Relaxed structures: F-43m LiZnN(110) on P3221 SiO2(01-11)

4 cells of LiZnN(110) on 2 of SiO2(01-11), with [001] along [2-1-10]; the film is strained by +0.3% and −0.5% in the plane and +0.3% along its normal. The learned potential PET-MAD placed the film on the substrate, for up to three pairs of terminations. DFT then relaxed up to 6 Å on each side of the interface, with the rest of the substrate held and the rest of the film rigid, and the same atoms of each slab alone.

The interface (52 Li, 52 N, 72 O, 36 Si and 52 Zn atoms), relaxed in r2SCAN+rVV10:
264
Lattice="4.874 0 0 0 13.6808 0 0 0 56" pbc="T T F"
O 3.545 5.478 7.177
O 1.108 12.318 7.177
O 1.809 3.472 7.976
O 4.245 10.313 7.976
Si 2.731 4.816 8.292
Si 0.294 11.656 8.292
O 4.761 1.616 8.442
O 2.324 8.456 8.442
Si 1.31 2.265 8.862
Si 3.747 9.106 8.862
O 2.303 0.99 8.99
O 4.74 7.83 8.99
Si 3.807 0.562 9.147
O 1.646 5.864 9.08
Si 1.37 7.403 9.147
O 4.083 12.705 9.08
O 3.58 4.306 9.649
O 1.143 11.146 9.649
O 1.1 2.708 10.422
O 3.537 9.549 10.422
O 4.152 0.84 11.093
O 1.715 7.68 11.093
Si 3.594 4.703 11.181
Si 1.157 11.543 11.181
O 4.586 5.973 11.464
O 2.149 12.813 11.464
Si 0.173 2.236 11.615
Si 2.61 9.077 11.615
O 2.179 5.136 11.816
O 4.616 11.976 11.816
O 4.017 3.386 12.043
Si 1.16 6.329 12.035
O 1.58 10.226 12.043
Si 3.597 13.17 12.035
O 1.107 1.922 12.87
O 3.544 8.762 12.87
O 1.107 6.646 13.611
O 3.544 13.487 13.611
Si 1.132 2.183 14.466
Si 3.569 9.024 14.466
O 4.112 5.115 14.614
O 1.675 11.955 14.614
O 2.092 3.444 14.786
O 4.529 10.285 14.786
Si 0.173 6.402 14.901
Si 2.61 13.242 14.901
O 4.529 2.519 15.016
O 2.092 9.36 15.016
O 1.675 0.849 15.188
O 4.112 7.689 15.188
Si 3.569 3.78 15.337
Si 1.132 10.621 15.337
O 1.107 6.158 16.192
O 3.544 12.998 16.192
O 3.544 4.042 16.932
O 1.107 10.882 16.932
Si 1.132 6.419 17.787
Si 3.569 13.259 17.787
O 1.675 2.51 17.935
O 4.112 9.351 17.935
O 4.529 0.84 18.108
O 2.092 7.68 18.108
Si 2.61 3.797 18.223
Si 0.173 10.638 18.223
O 4.529 6.755 18.338
O 2.092 13.595 18.338
O 1.675 5.085 18.51
O 4.112 11.925 18.51
Si 1.132 1.176 18.658
Si 3.569 8.016 18.658
O 3.544 3.553 19.513
O 1.107 10.393 19.513
O 1.107 1.437 20.254
O 3.544 8.277 20.254
Si 3.633 3.897 21.079
Si 1.12 10.729 21.086
O 4.09 0.011 21.179
O 2.071 12.018 21.251
O 4.593 5.179 21.364
Si 0.171 1.256 21.572
O 2.148 4.214 21.592
O 1.782 6.835 21.611
Si 2.696 8.168 21.617
O 4.517 11.089 21.625
O 4.19 2.599 21.838
O 1.714 9.429 21.832
Si 3.521 12.351 21.862
Si 1.173 5.408 22.041
O 3.791 8.158 22.822
O 0.906 0.996 22.997
O 3.334 12.655 23.416
O 1.068 5.31 23.645
Si 3.734 8.017 24.419
O 1.683 10.778 24.448
Si 1.04 1.062 24.617
O 3.964 6.472 24.842
Si 2.606 12.103 24.752
O 4.033 3.885 24.927
Si 0.111 5.185 24.93
O 2.09 2.216 25.019
O 2.209 8.22 24.953
O 4.689 9.047 25.233
O 1.537 13.301 25.167
O 4.533 1.371 25.486
Si 1.385 9.562 25.489
Si 3.46 2.632 25.808
O 3.725 11.778 25.805
Li 2.424 6.454 26.071
O 0.944 5.298 26.274
Li 4.178 13.345 26.592
Li 3.863 10.228 26.709
N 1.757 9.867 27.1
N 3.148 2.975 27.463
Li 4.532 5.349 27.658
Zn 2.063 4.679 27.91
Zn 1.837 11.709 27.901
N 2.933 6.512 27.975
Zn 1.802 8.108 28.025
Zn 2.127 1.312 28.097
N 2.934 13.274 28.071
Zn 4.522 2.959 28.995
N 0.665 4.686 29.425
Zn 4.377 13.327 29.371
Zn 4.125 6.77 29.514
N 0.726 1.366 29.569
Li 1.711 6.368 29.644
Li 1.914 9.954 29.621
N 0.65 8.235 29.707
N 0.684 11.605 29.669
Li 1.903 13.303 29.737
Li 1.869 3.078 29.808
Zn 4.514 9.948 29.858
Li 4.316 4.663 31.059
Li 4.31 1.445 31.183
N 3.073 6.502 31.333
N 3.095 9.909 31.305
Li 4.32 11.781 31.319
Zn 1.898 1.354 31.403
N 3.052 3.077 31.359
Zn 1.907 4.778 31.416
Zn 1.879 8.184 31.356
Li 4.31 8.161 31.413
Zn 1.896 11.641 31.39
N 3.083 13.341 31.384
N 0.638 1.371 33.058
Li 1.857 3.081 33.058
Zn 4.294 3.081 33.058
N 0.638 4.791 33.058
Li 1.857 6.501 33.058
Zn 4.294 6.501 33.058
N 0.638 8.212 33.058
Li 1.857 9.922 33.058
Zn 4.294 9.922 33.058
N 0.638 11.632 33.058
Li 1.857 13.342 33.058
Zn 4.294 13.342 33.058
Zn 1.857 1.371 34.781
Li 4.294 1.371 34.781
N 3.075 3.081 34.781
Zn 1.857 4.791 34.781
Li 4.294 4.791 34.781
N 3.075 6.501 34.781
Zn 1.857 8.212 34.781
Li 4.294 8.212 34.781
N 3.075 9.922 34.781
Zn 1.857 11.632 34.781
Li 4.294 11.632 34.781
N 3.075 13.342 34.781
N 0.638 1.371 36.504
Li 1.857 3.081 36.504
Zn 4.294 3.081 36.504
N 0.638 4.791 36.504
Li 1.857 6.501 36.504
Zn 4.294 6.501 36.504
N 0.638 8.212 36.504
Li 1.857 9.922 36.504
Zn 4.294 9.922 36.504
N 0.638 11.632 36.504
Li 1.857 13.342 36.504
Zn 4.294 13.342 36.504
Zn 1.857 1.371 38.227
Li 4.294 1.371 38.227
N 3.075 3.081 38.227
Zn 1.857 4.791 38.227
Li 4.294 4.791 38.227
N 3.075 6.501 38.227
Zn 1.857 8.212 38.227
Li 4.294 8.212 38.227
N 3.075 9.922 38.227
Zn 1.857 11.632 38.227
Li 4.294 11.632 38.227
N 3.075 13.342 38.227
N 0.638 1.371 39.951
Li 1.857 3.081 39.951
Zn 4.294 3.081 39.951
N 0.638 4.791 39.951
Li 1.857 6.501 39.951
Zn 4.294 6.501 39.951
N 0.638 8.212 39.951
Li 1.857 9.922 39.951
Zn 4.294 9.922 39.951
N 0.638 11.632 39.951
Li 1.857 13.342 39.951
Zn 4.294 13.342 39.951
Zn 1.857 1.371 41.674
Li 4.294 1.371 41.674
N 3.075 3.081 41.674
Zn 1.857 4.791 41.674
Li 4.294 4.791 41.674
N 3.075 6.501 41.674
Zn 1.857 8.212 41.674
Li 4.294 8.212 41.674
N 3.075 9.922 41.674
Zn 1.857 11.632 41.674
Li 4.294 11.632 41.674
N 3.075 13.342 41.674
N 0.638 1.371 43.397
Li 1.857 3.081 43.397
Zn 4.294 3.081 43.397
N 0.638 4.791 43.397
Li 1.857 6.501 43.397
Zn 4.294 6.501 43.397
N 0.638 8.212 43.397
Li 1.857 9.922 43.397
Zn 4.294 9.922 43.397
N 0.638 11.632 43.397
Li 1.857 13.342 43.397
Zn 4.294 13.342 43.397
Zn 1.873 1.373 45.085
Li 4.298 1.37 45.128
N 3.076 3.082 45.094
Zn 1.873 4.793 45.085
Li 4.298 4.79 45.128
N 3.076 6.503 45.094
Zn 1.873 8.213 45.085
Li 4.298 8.21 45.128
N 3.076 9.923 45.094
Zn 1.873 11.633 45.085
Li 4.298 11.63 45.128
N 3.076 13.343 45.094
Li 1.804 3.083 46.745
Li 1.804 6.503 46.745
Li 1.804 9.924 46.745
Li 1.804 13.344 46.745
N 0.629 1.372 46.858
Zn 4.271 3.081 46.891
N 0.629 4.792 46.858
Zn 4.271 6.501 46.891
N 0.629 8.212 46.858
Zn 4.271 9.921 46.891
N 0.629 11.632 46.858
Zn 4.271 13.342 46.891
Zn 2.068 1.373 48.328
Zn 2.068 4.793 48.328
Zn 2.068 8.213 48.328
Zn 2.068 11.633 48.328
N 3.046 3.084 48.486
N 3.046 6.504 48.486
N 3.046 9.924 48.486
N 3.046 13.344 48.486
Li 4.284 1.372 48.855
Li 4.284 4.792 48.855
Li 4.284 8.212 48.855
Li 4.284 11.632 48.855

The strained slab of F-43m LiZnN(110) alone (52 Li, 52 N and 52 Zn atoms), relaxed in r2SCAN+rVV10:
156
Lattice="4.874 0 0 0 13.6808 0 0 0 34.56" pbc="T T F"
Li 4.253 1.375 6.617
Li 4.25 4.796 6.613
Li 4.252 8.216 6.616
Li 4.25 11.636 6.613
N 3.019 3.087 7.013
N 3.019 6.506 7.013
N 3.019 9.927 7.012
N 3.019 13.347 7.013
Zn 2.044 1.376 7.19
Zn 2.043 4.796 7.191
Zn 2.044 8.217 7.191
Zn 2.043 11.637 7.191
Zn 4.254 3.087 8.603
Zn 4.254 6.506 8.603
Zn 4.254 9.927 8.604
Zn 4.254 13.346 8.604
N 0.606 1.376 8.652
N 0.606 4.796 8.653
N 0.606 8.216 8.652
N 0.606 11.637 8.653
Li 1.778 3.086 8.763
Li 1.777 6.507 8.763
Li 1.777 9.926 8.762
Li 1.777 13.347 8.762
Zn 1.852 1.376 10.432
Li 4.278 1.376 10.363
N 3.048 3.086 10.412
Zn 1.853 4.796 10.432
Li 4.278 4.796 10.364
N 3.048 6.506 10.412
Zn 1.852 8.216 10.432
Li 4.277 8.216 10.363
N 3.047 9.926 10.412
Zn 1.852 11.636 10.432
Li 4.278 11.636 10.364
N 3.048 13.346 10.412
N 0.609 1.376 12.113
Li 1.827 3.086 12.113
Zn 4.264 3.086 12.113
N 0.609 4.796 12.113
Li 1.827 6.506 12.113
Zn 4.264 6.506 12.113
N 0.609 8.216 12.113
Li 1.827 9.926 12.113
Zn 4.264 9.926 12.113
N 0.609 11.636 12.113
Li 1.827 13.346 12.113
Zn 4.264 13.346 12.113
Zn 1.827 1.376 13.836
Li 4.264 1.376 13.836
N 3.046 3.086 13.836
Zn 1.827 4.796 13.836
Li 4.264 4.796 13.836
N 3.046 6.506 13.836
Zn 1.827 8.216 13.836
Li 4.264 8.216 13.836
N 3.046 9.926 13.836
Zn 1.827 11.636 13.836
Li 4.264 11.636 13.836
N 3.046 13.346 13.836
N 0.609 1.376 15.559
Li 1.827 3.086 15.559
Zn 4.264 3.086 15.559
N 0.609 4.796 15.559
Li 1.827 6.506 15.559
Zn 4.264 6.506 15.559
N 0.609 8.216 15.559
Li 1.827 9.926 15.559
Zn 4.264 9.926 15.559
N 0.609 11.636 15.559
Li 1.827 13.346 15.559
Zn 4.264 13.346 15.559
Zn 1.827 1.376 17.282
Li 4.264 1.376 17.282
N 3.046 3.086 17.282
Zn 1.827 4.796 17.282
Li 4.264 4.796 17.282
N 3.046 6.506 17.282
Zn 1.827 8.216 17.282
Li 4.264 8.216 17.282
N 3.046 9.926 17.282
Zn 1.827 11.636 17.282
Li 4.264 11.636 17.282
N 3.046 13.346 17.282
N 0.609 1.376 19.006
Li 1.827 3.086 19.006
Zn 4.264 3.086 19.006
N 0.609 4.796 19.006
Li 1.827 6.506 19.006
Zn 4.264 6.506 19.006
N 0.609 8.216 19.006
Li 1.827 9.926 19.006
Zn 4.264 9.926 19.006
N 0.609 11.636 19.006
Li 1.827 13.346 19.006
Zn 4.264 13.346 19.006
Zn 1.827 1.376 20.729
Li 4.264 1.376 20.729
N 3.046 3.086 20.729
Zn 1.827 4.796 20.729
Li 4.264 4.796 20.729
N 3.046 6.506 20.729
Zn 1.827 8.216 20.729
Li 4.264 8.216 20.729
N 3.046 9.926 20.729
Zn 1.827 11.636 20.729
Li 4.264 11.636 20.729
N 3.046 13.346 20.729
N 0.609 1.376 22.452
Li 1.827 3.086 22.452
Zn 4.264 3.086 22.452
N 0.609 4.796 22.452
Li 1.827 6.506 22.452
Zn 4.264 6.506 22.452
N 0.609 8.216 22.452
Li 1.827 9.926 22.452
Zn 4.264 9.926 22.452
N 0.609 11.636 22.452
Li 1.827 13.346 22.452
Zn 4.264 13.346 22.452
Zn 1.843 1.377 24.14
N 3.046 3.087 24.149
Zn 1.843 4.798 24.14
N 3.046 6.507 24.149
Zn 1.843 8.218 24.14
N 3.046 9.927 24.149
Zn 1.843 11.638 24.14
N 3.046 13.347 24.149
Li 4.269 1.374 24.183
Li 4.269 4.794 24.183
Li 4.269 8.214 24.183
Li 4.269 11.635 24.183
Li 1.774 3.087 25.8
Li 1.774 6.508 25.8
Li 1.774 9.928 25.8
Li 1.774 13.348 25.8
N 0.6 1.376 25.913
Zn 4.241 3.085 25.946
N 0.6 4.796 25.913
Zn 4.241 6.506 25.946
N 0.6 8.216 25.913
Zn 4.241 9.926 25.946
N 0.6 11.637 25.913
Zn 4.241 13.346 25.946
Zn 2.039 1.377 27.383
Zn 2.039 4.798 27.383
Zn 2.039 8.218 27.383
Zn 2.039 11.638 27.383
N 3.016 3.088 27.541
N 3.016 6.508 27.541
N 3.016 9.928 27.541
N 3.016 13.349 27.541
Li 4.254 1.376 27.91
Li 4.254 4.796 27.91
Li 4.254 8.216 27.91
Li 4.254 11.637 27.91
